Relaxed point defects in Nd2CO2N2 (P-3m1)

Each is one defect in a periodic cell, named by the atoms that it adds and removes. Nearby atoms may have rearranged, and its site needn't be the most stable one. Unless it was free, the lattice is the bulk crystal's, which may come from another functional.

Nd in place of one N atom (C9N17Nd19O18, charge -2), relaxed in r2SCAN:
63
Lattice="5.8551 -3.3805 -8.3412 0 6.7609 -8.3412 5.8551 3.3805 8.3412" pbc="T T T"
O 3.968 4.522 -13.436
O 7.739 4.522 -13.437
O 5.86 1.124 -13.331
Nd 5.854 1.136 -10.95
Nd 3.947 4.536 -11.022
Nd 7.761 4.54 -11.021
N 5.847 3.33 -9.514
C 5.84 -2.593 -8.738
C 5.854 3.348 -8.285
C 2.016 3.363 -8.332
C 9.703 3.374 -8.332
C 3.873 6.707 -8.259
C 7.832 6.707 -8.26
N 3.801 0.063 -7.152
N 7.913 0.063 -7.153
N 5.86 3.365 -7.052
N 1.895 3.513 -7.106
N 9.846 3.527 -7.109
N 3.939 6.703 -7.029
N 7.774 6.698 -7.029
Nd 5.854 -1.55 -6.49
Nd 3.943 2.175 -5.584
Nd 7.769 2.175 -5.586
Nd 5.855 5.62 -5.641
Nd 2.036 5.652 -5.502
Nd 9.679 5.651 -5.51
O 5.855 7.922 -5.104
O 1.932 1.136 -4.987
O 5.859 1.105 -5.005
O 9.782 1.137 -4.992
O 3.963 4.43 -4.963
O 7.749 4.433 -4.968
O 5.849 5.656 -3.28
O 3.905 2.201 -3.237
O 7.802 2.206 -3.239
O 1.963 5.646 -3.234
O 9.742 5.642 -3.24
O 5.852 -1.137 -3.079
Nd 5.857 1.067 -2.662
Nd 5.853 7.976 -2.747
Nd 3.933 4.466 -2.631
Nd 7.775 4.469 -2.636
Nd 1.862 1.098 -2.498
Nd 9.844 1.101 -2.492
N 2.026 3.486 -1.269
N 9.676 3.493 -1.267
N 5.851 3.392 -1.204
N 3.753 6.656 -1.206
N 7.939 6.653 -1.209
N 3.828 -0.041 -1.147
N 7.868 -0.039 -1.147
C 5.856 3.415 0.028
C 2.043 3.453 -0.042
C 9.667 3.458 -0.041
Nd 5.873 8.676 0.341
N 5.86 3.434 1.257
Nd 3.86 2.272 2.671
Nd 7.847 2.27 2.673
Nd 5.855 5.623 2.764
O 3.822 2.225 4.985
O 7.882 2.229 4.989
O 5.852 5.696 5.085
N 5.848 3.269 6.88

Nd in place of one N atom (C9N17Nd19O18, charge -4), relaxed in r2SCAN:
63
Lattice="5.8551 -3.3805 -8.3412 0 6.7609 -8.3412 5.8551 3.3805 8.3412" pbc="T T T"
O 5.853 1.219 -13.445
O 3.943 4.514 -13.419
O 7.771 4.509 -13.429
Nd 5.855 1.135 -11.03
Nd 3.905 4.459 -10.986
Nd 7.81 4.457 -10.99
N 5.851 3.269 -9.536
C 5.868 -2.604 -8.488
C 5.853 3.337 -8.308
C 3.952 6.739 -8.263
C 7.766 6.737 -8.263
N 3.769 0.09 -7.153
N 7.943 0.092 -7.15
N 1.875 3.592 -7.229
N 9.841 3.578 -7.232
N 5.856 3.405 -7.078
N 4.018 6.76 -7.031
N 7.703 6.757 -7.031
Nd 5.856 -1.385 -6.373
Nd 3.886 2.202 -5.635
Nd 7.82 2.209 -5.639
Nd 2.124 5.629 -5.605
Nd 5.856 5.645 -5.583
Nd 9.592 5.629 -5.601
O 5.858 1.076 -5.116
O 1.903 1.139 -4.999
O 9.805 1.143 -5.002
O 3.961 4.454 -4.97
O 7.75 4.458 -4.971
O 5.859 7.897 -4.975
O 3.898 2.173 -3.276
O 7.798 2.18 -3.279
O 1.944 5.589 -3.336
O 9.759 5.592 -3.335
O 5.852 5.584 -3.25
O 5.856 -1.194 -3.102
Nd 5.853 1.029 -2.747
Nd 3.907 4.491 -2.578
Nd 7.803 4.493 -2.579
Nd 9.873 1.074 -2.459
Nd 5.859 7.853 -2.458
Nd 1.835 1.067 -2.435
N 1.969 3.45 -1.263
N 9.729 3.439 -1.265
N 3.641 6.516 -1.281
N 8.059 6.513 -1.275
N 5.847 3.313 -1.179
N 3.897 -0.033 -1.146
N 7.817 -0.033 -1.147
C 4.156 7.052 -0.217
C 7.562 7.073 -0.214
C 2.022 3.447 -0.037
C 9.684 3.441 -0.039
C 5.853 3.342 0.05
Nd 5.852 8.55 0.654
N 5.858 3.369 1.282
Nd 3.903 2.266 2.748
Nd 5.855 5.657 2.663
Nd 7.81 2.269 2.753
O 3.851 2.244 5.056
O 7.859 2.247 5.071
O 5.859 5.689 5.051
N 5.826 3.321 7.068

Nd in place of one N atom (C9N17Nd19O18, charge -1, atomic moments summing to 0.6 μB), loosely relaxed in r2SCAN:
63
Lattice="5.8551 -3.3805 -8.3412 0 6.7609 -8.3412 5.8551 3.3805 8.3412" pbc="T T T"
O 5.86 1.163 -13.384
O 3.97 4.517 -13.446
O 7.742 4.514 -13.445
Nd 5.854 1.154 -10.979
Nd 3.947 4.525 -11.023
Nd 7.764 4.532 -11.016
N 5.845 3.327 -9.521
C 5.845 -2.644 -8.608
C 5.852 3.346 -8.292
C 2.021 3.364 -8.328
C 9.696 3.369 -8.329
C 3.881 6.71 -8.269
C 7.825 6.712 -8.271
N 3.804 0.076 -7.155
N 7.913 0.078 -7.157
N 5.858 3.368 -7.059
N 1.937 3.498 -7.098
N 9.805 3.507 -7.101
N 3.949 6.718 -7.039
N 7.767 6.717 -7.04
Nd 5.855 -1.452 -6.386
Nd 3.944 2.175 -5.603
Nd 7.766 2.181 -5.597
Nd 5.857 5.621 -5.64
Nd 2.079 5.648 -5.526
Nd 9.634 5.65 -5.518
O 5.854 7.928 -5.092
O 5.86 1.035 -5.047
O 1.929 1.138 -4.972
O 9.782 1.144 -4.975
O 3.961 4.435 -4.954
O 7.755 4.439 -4.968
O 7.789 2.199 -3.25
O 5.846 5.675 -3.28
O 3.921 2.202 -3.248
O 1.974 5.644 -3.248
O 9.735 5.636 -3.248
O 5.856 -1.158 -3.117
Nd 5.849 7.977 -2.766
Nd 5.86 1.046 -2.669
Nd 3.941 4.474 -2.62
Nd 7.765 4.468 -2.635
Nd 1.877 1.102 -2.515
Nd 9.827 1.096 -2.511
N 2.013 3.475 -1.273
N 9.689 3.484 -1.271
N 3.828 -0.052 -1.157
N 7.867 -0.047 -1.158
N 5.852 3.379 -1.198
N 3.807 6.684 -1.21
N 7.88 6.687 -1.21
C 5.855 3.411 0.033
C 2.034 3.459 -0.046
C 9.676 3.463 -0.045
Nd 5.869 8.582 0.374
N 5.858 3.439 1.263
Nd 3.866 2.284 2.664
Nd 7.841 2.284 2.659
Nd 5.857 5.614 2.773
O 3.831 2.23 4.988
O 7.87 2.234 4.988
O 5.85 5.697 5.089
N 5.85 3.284 6.967

Nd in place of one N atom (C9N17Nd19O18, charge -3, atomic moments summing to 0.5 μB), relaxed in r2SCAN:
63
Lattice="5.8551 -3.3805 -8.3412 0 6.7609 -8.3412 5.8551 3.3805 8.3412" pbc="T T T"
O 5.854 1.235 -13.467
O 7.849 4.517 -13.36
O 3.862 4.524 -13.348
Nd 5.854 1.127 -11.025
Nd 3.878 4.47 -10.964
Nd 7.837 4.463 -10.97
N 5.851 3.321 -9.564
C 5.857 3.357 -8.335
C 3.949 6.748 -8.297
C 7.768 6.743 -8.302
C 5.87 -2.486 -8.216
N 1.861 3.611 -7.254
N 9.85 3.588 -7.246
N 7.95 0.048 -7.132
N 3.766 0.052 -7.125
N 5.862 3.395 -7.104
N 3.994 6.759 -7.065
N 7.736 6.756 -7.069
Nd 5.856 -1.3 -6.046
Nd 3.879 2.216 -5.689
Nd 7.831 2.214 -5.691
Nd 2.118 5.643 -5.588
Nd 5.859 5.614 -5.607
Nd 9.596 5.646 -5.581
O 5.859 1.088 -5.133
O 1.906 1.135 -5.024
O 9.808 1.137 -5.025
O 3.954 4.453 -4.979
O 7.761 4.451 -4.977
O 5.858 7.841 -4.982
O 3.888 2.166 -3.317
O 7.818 2.171 -3.312
O 5.852 5.546 -3.251
O 1.939 5.576 -3.322
O 9.765 5.584 -3.317
O 5.858 -1.197 -3.236
Nd 5.855 1.028 -2.763
Nd 1.882 1.101 -2.583
Nd 9.827 1.102 -2.588
Nd 3.897 4.466 -2.573
Nd 7.817 4.47 -2.571
Nd 5.856 7.734 -2.432
N 3.646 6.478 -1.278
N 8.039 6.491 -1.288
N 3.91 -0.017 -1.184
N 7.795 -0.025 -1.188
N 5.848 3.273 -1.199
N 1.927 3.354 -1.244
N 9.77 3.352 -1.237
C 4.157 7.064 -0.237
C 7.542 7.086 -0.244
C 5.855 3.312 0.03
C 1.998 3.381 -0.015
C 9.708 3.385 -0.009
Nd 5.843 8.554 0.66
N 5.863 3.352 1.261
Nd 5.856 5.675 2.603
Nd 3.94 2.255 2.744
Nd 7.771 2.254 2.748
O 5.857 5.697 4.971
O 3.94 2.256 5.101
O 7.764 2.254 5.109
N 5.832 3.66 7.297

C in place of one O atom (C10N18Nd18O17, charge +4), loosely relaxed in r2SCAN:
63
Lattice="5.8551 -3.3805 -8.3412 0 6.7609 -8.3412 5.8551 3.3805 8.3412" pbc="T T T"
N 5.861 3.416 -15.494
O 5.857 1.138 -13.36
O 4.739 4.79 -13.026
O 6.969 4.787 -13.024
C 5.853 4.875 -12.34
Nd 5.862 1.155 -11.036
Nd 3.8 4.422 -10.658
Nd 7.911 4.416 -10.655
N 5.856 3.317 -9.488
C 5.859 3.307 -8.253
N 3.696 0.074 -7.197
N 8.025 0.073 -7.196
N 1.942 3.413 -7.054
N 9.778 3.415 -7.052
N 3.714 6.895 -7.07
N 8.009 6.892 -7.072
N 5.862 3.309 -7.025
Nd 5.856 -0.83 -6.589
Nd 7.835 2.249 -5.653
Nd 1.935 5.577 -5.692
Nd 5.854 5.641 -5.699
Nd 9.786 5.586 -5.696
Nd 3.887 2.254 -5.645
O 5.861 0.897 -5.088
O 3.892 4.516 -5.07
O 7.824 4.518 -5.066
O 5.862 7.925 -5.068
O 1.934 1.122 -4.996
O 9.782 1.118 -4.995
O 5.864 5.635 -3.362
O 3.954 2.239 -3.312
O 7.761 2.243 -3.317
O 1.987 5.746 -3.346
O 9.732 5.742 -3.343
Nd 1.973 1.097 -2.672
Nd 9.749 1.105 -2.678
Nd 3.929 4.513 -2.708
Nd 7.789 4.511 -2.7
Nd 5.858 7.859 -2.691
Nd 5.857 1.168 -2.641
N 1.962 3.397 -1.307
N 9.751 3.396 -1.309
N 3.999 -0.031 -1.178
N 7.714 -0.033 -1.178
N 5.858 3.328 -1.219
N 3.973 6.706 -1.173
N 7.737 6.702 -1.174
C 2.095 3.434 -0.094
C 9.622 3.434 -0.096
C 5.858 10.109 -0.05
C 3.856 0.059 0.047
C 7.862 0.056 0.046
C 5.861 3.345 0.011
C 3.954 6.749 0.062
C 7.761 6.746 0.06
N 5.864 3.37 1.249
Nd 3.986 2.326 2.631
Nd 7.745 2.323 2.641
Nd 5.856 5.638 2.686
O 3.799 2.146 4.981
O 7.913 2.147 4.986
O 5.858 5.638 5.068
N 5.855 3.321 7.063

C in place of one O atom (C10N18Nd18O17, charge -1, atomic moments summing to 0.6 μB), loosely relaxed in r2SCAN:
63
Lattice="5.8551 -3.3805 -8.3412 0 6.7609 -8.3412 5.8551 3.3805 8.3412" pbc="T T T"
C 5.856 3.373 -16.653
N 5.859 3.365 -15.422
O 3.84 4.471 -13.381
O 7.875 4.475 -13.382
O 5.854 1.117 -13.35
Nd 5.85 1.126 -10.987
Nd 3.87 4.487 -10.994
Nd 7.854 4.485 -11.003
N 5.852 3.329 -9.539
C 3.898 0.003 -8.312
C 7.814 0.003 -8.31
C 5.854 3.365 -8.31
C 3.889 6.767 -8.309
C 7.82 6.767 -8.31
N 3.895 0.008 -7.08
N 7.825 0.008 -7.079
N 1.947 3.376 -7.075
N 5.857 3.402 -7.078
N 9.771 3.374 -7.071
N 3.926 6.748 -7.077
N 7.79 6.749 -7.078
Nd 3.902 2.256 -5.653
Nd 7.808 2.256 -5.655
Nd 1.95 5.634 -5.65
Nd 5.859 5.641 -5.665
Nd 9.761 5.63 -5.66
Nd 5.86 -1.134 -5.594
O 1.945 1.129 -5.008
O 9.764 1.131 -5.007
O 5.861 1.191 -5.04
O 3.912 4.511 -5.018
O 7.809 4.507 -5.014
O 5.852 7.888 -5.014
C 5.854 -1.125 -3.272
O 3.877 2.282 -3.291
O 7.83 2.278 -3.295
O 1.959 5.599 -3.293
O 5.851 5.627 -3.303
O 9.744 5.601 -3.292
Nd 5.855 1.171 -2.656
Nd 3.907 4.513 -2.651
Nd 1.956 1.126 -2.646
Nd 9.754 1.122 -2.639
Nd 7.8 4.506 -2.643
Nd 5.847 7.875 -2.649
N 3.854 0.023 -1.196
N 7.849 0.023 -1.198
N 1.95 3.38 -1.201
N 9.755 3.38 -1.203
N 5.853 3.451 -1.193
N 3.965 6.721 -1.191
N 7.742 6.722 -1.194
C 5.856 3.422 0.036
C 3.942 6.737 0.038
C 7.771 6.739 0.035
N 5.858 3.391 1.267
Nd 3.91 2.257 2.685
Nd 7.794 2.253 2.685
Nd 5.855 5.631 2.705
O 3.938 2.264 5.042
O 7.771 2.262 5.048
O 5.852 5.633 5.068
N 5.853 3.379 7.138
